Relaxed structures from a DFT study of the aqueous cleavage of the Ge-S bond of Ge(OH)3-SGeH3 (a cluster model of sulfur-passivated germanium) by water; 3 further explicit waters

They can include metastable forms and fragments. Learned potentials proposed many of the starting structures.

The reactants' complex (2 Ge, 14 H, 7 O and 1 S atoms, singlet), relaxed in B3LYP-D4 in a continuum of water:
24
pbc="F F F"
O 0.551 1.765 -0.061
Ge -0.046 1.149 1.491
O 0.176 2.595 2.514
O -1.791 0.812 1.506
S 1.061 -0.628 2.243
Ge 3.139 -0.197 1.391
O -2.015 0.347 -2.696
O 0.596 -0.162 -1.981
O -2.547 -0.991 -0.392
O -0.118 -2.298 -0.458
H 0.606 1.067 -0.765
H -0.078 2.443 3.438
H -2.073 0.131 0.84
H 4.022 -1.214 2.126
H 3.097 -0.446 -0.121
H 3.5 1.253 1.734
H -2.489 -0.498 -1.253
H -2.183 1.298 -2.62
H 0.449 -1.012 -1.488
H -1.041 0.249 -2.575
H -1.046 -1.971 -0.396
H -3.439 -1.368 -0.351
H 0.279 -2.036 0.394
H 1.39 -0.288 -2.521

The products' complex (2 Ge, 14 H, 7 O and 1 S atoms, singlet), relaxed in B3LYP-D4 in a continuum of water:
24
pbc="F F F"
O -0.093 -0.834 1.209
Ge -0.201 0.945 1.397
O 0.94 1.582 2.599
O -1.764 1.288 2.133
S 2.412 -1.908 -0.606
Ge 3.412 0.135 -0.751
O -3.759 0.335 0.56
O -2.064 -1.499 -0.608
O 0.099 1.754 -0.147
O -0.721 0.262 -2.255
H 0.708 -1.12 0.712
H 1.858 1.553 2.283
H -2.52 0.972 1.568
H 3.216 0.864 0.585
H 2.673 0.818 -1.905
H 4.899 -0.091 -1.062
H -4.021 0.981 -0.114
H -3.26 -0.36 0.069
H -1.376 -1.449 0.097
H -2.262 -2.439 -0.734
H 3.188 -2.358 0.403
H -0.184 1.205 -0.929
H 0.025 -0.168 -2.7
H -1.207 -0.467 -1.803

An intermediate (2 Ge, 14 H, 7 O and 1 S atoms, singlet), relaxed in B3LYP-D4 in a continuum of water:
24
pbc="F F F"
O 0.307 -2.028 -0.832
Ge 0.5 -0.232 -1.187
O 0.083 -0.638 -2.993
O -1.004 0.841 -1.026
S 2.462 0.717 -1.8
Ge 3.062 1.933 0.005
O -0.975 0.714 2.573
O 0.729 0.048 0.677
O -2.612 -0.016 0.753
O -1.992 -2.494 0.522
H 0.228 -2.51 -1.67
H 0.239 0.124 -3.571
H -1.426 0.928 -1.896
H 3.521 1.026 1.157
H 4.251 2.766 -0.517
H 1.914 2.858 0.435
H -2.1 0.31 1.582
H -0.944 1.67 2.734
H 1.395 -0.562 1.027
H -0.253 0.524 1.901
H -2.035 0.363 -0.019
H -2.439 -1.031 0.711
H -1.115 -2.392 0.062
H -1.795 -2.919 1.372

An intermediate (2 Ge, 14 H, 7 O and 1 S atoms, singlet), relaxed in B3LYP-D4 in a continuum of water:
24
pbc="F F F"
O -0.456 0.835 1.035
Ge -0.098 -0.93 0.907
O -0.074 -1.864 2.45
O -1.831 -1.368 0.393
S 1.098 -1.654 -0.829
Ge -0.425 -1.429 -2.499
O 0.906 2.433 -0.724
O 3.212 1.431 0.293
O -3.161 0.961 0.213
O 1.86 -0.364 1.704
H -1.395 1.011 0.79
H -0.936 -2.295 2.568
H -1.96 -2.31 0.207
H -1.082 -0.047 -2.397
H 0.444 -1.549 -3.762
H -1.457 -2.563 -2.429
H 0.736 3.355 -0.477
H 0.372 1.892 -0.089
H 3.73 1.01 -0.409
H 2.453 1.873 -0.168
H -3.214 1.27 -0.704
H -2.912 0.008 0.147
H 1.805 -0.015 2.608
H 2.385 0.309 1.173
